Relaxed surfaces of ErTl7 (P4/mmm)

Miller indices refer to the conventional cell with roughly a = 4.7 Å, c = 9.8 Å. A slab's termination, or an adsorbate's site, needn't be the most stable one. Unless it was free, the lattice is the bulk crystal's, which may come from another functional.

A (001) slab (2 Er and 14 Tl atoms), relaxed in r2SCAN+rVV10 with the first 8 atoms held:
16
Lattice="4.6443 0 0 0 4.6443 0 0 0 32.9023" pbc="T T F"
Er 0 0 12.702
Tl 2.322 2.322 12.702
Tl 2.322 0 15.138
Tl 0 2.322 15.138
Tl 0 0 17.764
Tl 2.322 2.322 17.764
Tl 2.322 0 20.39
Tl 0 2.322 20.39
Tl 2.322 2.322 7.583
Tl 0 0 7.929
Tl 2.322 0 10.294
Tl 0 2.322 10.294
Er 0 0 22.679
Tl 2.322 2.322 22.926
Tl 2.322 0 25.331
Tl 0 2.322 25.331

A (001) slab (4 Er and 28 Tl atoms), relaxed in r2SCAN+rVV10:
32
Lattice="6.5681 0 0 0 6.5681 0 0 0 35.5279" pbc="T T F"
Tl 3.284 0 7.876
Tl 0 0 8.107
Tl 1.658 1.705 10.322
Tl 4.91 1.705 10.322
Tl 1.658 4.863 10.322
Tl 4.91 4.863 10.322
Tl 3.284 0 12.611
Tl 0 3.284 12.688
Er 0 0 12.831
Er 3.284 3.284 12.806
Tl 1.658 1.624 15.168
Tl 4.91 1.624 15.168
Tl 1.658 4.944 15.168
Tl 4.91 4.944 15.168
Tl 0 3.284 17.735
Tl 3.284 3.284 17.728
Tl 0 0 17.8
Tl 3.284 0 17.793
Tl 1.626 1.66 20.36
Tl 4.942 1.66 20.36
Tl 1.626 4.908 20.36
Tl 4.942 4.908 20.36
Er 0 0 22.722
Er 3.284 3.284 22.697
Tl 3.284 0 22.839
Tl 0 3.284 22.917
Tl 1.626 1.579 25.206
Tl 4.942 1.579 25.206
Tl 1.626 4.989 25.206
Tl 4.942 4.989 25.206
Tl 3.284 3.284 27.421
Tl 0 3.284 27.652

A (113) slab (10 Er and 70 Tl atoms), relaxed in r2SCAN+rVV10:
80
Lattice="6.5681 0 0 0 28.253 0 0 0 27.0477" pbc="T T F"
Tl 3.284 4.016 7.595
Tl 0 4.303 7.781
Tl 1.665 7.006 8.329
Tl 4.903 7.006 8.329
Tl 1.653 21.083 8.326
Tl 4.915 21.083 8.326
Tl 0 9.71 8.703
Tl 3.284 23.786 8.907
Er 3.284 9.619 9.214
Tl 1.613 12.55 9.296
Tl 4.955 12.55 9.296
Er 0 23.774 9.315
Tl 1.691 26.634 9.461
Tl 4.877 26.634 9.461
Tl 0 1.436 9.727
Tl 3.284 15.505 9.787
Tl 0 15.917 9.767
Tl 3.284 1.647 9.937
Tl 1.679 18.692 10.448
Tl 4.889 18.692 10.448
Tl 1.651 4.57 10.619
Tl 4.917 4.57 10.619
Tl 3.284 7.326 11.342
Tl 0 21.372 11.321
Er 0 7.324 11.441
Er 3.284 21.464 11.521
Tl 1.579 10.201 11.766
Tl 4.989 10.201 11.766
Tl 1.671 24.276 11.922
Tl 4.897 24.276 11.922
Tl 0 13.287 12.17
Tl 3.284 13.257 12.316
Tl 0 27.375 12.43
Tl 3.284 27.357 12.388
Tl 1.624 16.287 12.735
Tl 4.944 16.287 12.735
Tl 1.635 2.108 12.792
Tl 4.933 2.108 12.792
Tl 0 4.965 13.524
Er 3.284 4.965 13.524
Er 0 19.092 13.524
Tl 3.284 19.092 13.524
Tl 1.635 7.823 14.256
Tl 4.933 7.823 14.256
Tl 1.624 21.896 14.313
Tl 4.944 21.896 14.313
Tl 0 10.808 14.618
Tl 3.284 10.826 14.66
Tl 3.284 24.926 14.731
Tl 0 24.896 14.878
Tl 1.671 13.907 15.126
Tl 4.897 13.907 15.126
Tl 1.579 27.982 15.281
Tl 4.989 27.982 15.281
Er 3.284 16.72 15.526
Er 0 2.607 15.607
Tl 3.284 2.604 15.706
Tl 0 16.811 15.726
Tl 1.651 5.36 16.429
Tl 4.917 5.36 16.429
Tl 1.679 19.492 16.6
Tl 4.889 19.492 16.6
Tl 3.284 8.284 17.111
Tl 0 8.495 17.321
Tl 0 22.266 17.281
Tl 3.284 22.678 17.261
Tl 1.691 11.549 17.587
Tl 4.877 11.549 17.587
Er 0 14.41 17.733
Er 3.284 0.312 17.834
Tl 1.613 25.633 17.752
Tl 4.955 25.633 17.752
Tl 3.284 14.398 18.141
Tl 0 0.22 18.345
Tl 1.665 2.924 18.719
Tl 4.903 2.924 18.719
Tl 1.653 17.1 18.722
Tl 4.915 17.1 18.722
Tl 0 5.628 19.267
Tl 3.284 5.914 19.452

A (112) slab (4 Er and 28 Tl atoms), relaxed in r2SCAN+rVV10:
32
Lattice="6.5681 0 0 0 12.0679 0 0 0 23.6481" pbc="T T F"
Tl 0 4.971 7.541
Tl 3.284 4.365 7.6
Tl 1.666 7.748 7.644
Tl 4.902 7.748 7.644
Tl 0 10.507 7.568
Tl 1.61 1.335 7.738
Tl 4.958 1.335 7.738
Er 3.284 10.5 8.055
Tl 1.64 5.702 10.336
Tl 4.928 5.702 10.336
Tl 0 2.65 10.366
Tl 3.284 2.681 10.528
Tl 3.284 8.587 10.51
Tl 1.595 11.491 10.491
Tl 4.973 11.491 10.491
Er 0 8.573 10.629
Er 3.284 6.626 13.019
Tl 0 0.45 13.12
Tl 0 6.612 13.138
Tl 1.689 3.708 13.157
Tl 4.879 3.708 13.157
Tl 3.284 0.481 13.282
Tl 1.644 9.497 13.312
Tl 4.924 9.497 13.312
Er 0 4.699 15.593
Tl 1.674 1.796 15.91
Tl 4.894 1.796 15.91
Tl 1.618 7.451 16.004
Tl 4.95 7.451 16.004
Tl 0 10.834 16.048
Tl 3.284 4.692 16.08
Tl 3.284 10.228 16.107

A (001) slab (1 Er and 7 Tl atoms), relaxed in RPBE with the first 4 atoms held:
8
Lattice="4.8856 0 0 0 4.8856 0 0 0 22.9707" pbc="T T F"
Tl 2.443 0 10.39
Tl 0 2.443 10.39
Er 0 0 12.86
Tl 2.443 2.443 12.86
Tl 2.443 2.443 7.442
Tl 0 0 7.974
Tl 2.443 0 15.453
Tl 0 2.443 15.453

A (001) slab (1 Er and 7 Tl atoms), relaxed in RPBE with the first 4 atoms held:
8
Lattice="4.8856 0 0 0 4.8856 0 0 0 22.9707" pbc="T T F"
Tl 2.443 2.443 6.192
Tl 0 0 6.724
Tl 2.443 0 9.14
Tl 0 2.443 9.14
Er 0 0 11.408
Tl 2.443 2.443 11.761
Tl 2.443 0 14.24
Tl 0 2.443 14.24

A (001) slab with N added as an adsorbate (2 Er, 1 N and 14 Tl atoms), relaxed in RPBE with the first 8 atoms held:
17
Lattice="4.8856 4.8856 0 -4.8856 4.8856 0 0 0 22.9707" pbc="T T F"
Tl -2.443 2.443 6.192
Tl 2.443 2.443 6.192
Tl 0 0 6.724
Tl 0 4.886 6.724
Tl 0 2.443 9.14
Tl -2.443 4.886 9.14
Tl 2.443 4.886 9.14
Tl 0 7.328 9.14
Er 0 4.885 11.428
Er 0.001 0.001 11.596
Tl 2.444 2.444 11.8
Tl 2.442 7.327 11.8
N 0.002 0.002 13.664
Tl 0.002 2.414 14.509
Tl -2.471 4.888 14.509
Tl 2.476 4.888 14.514
Tl 0.002 7.362 14.514
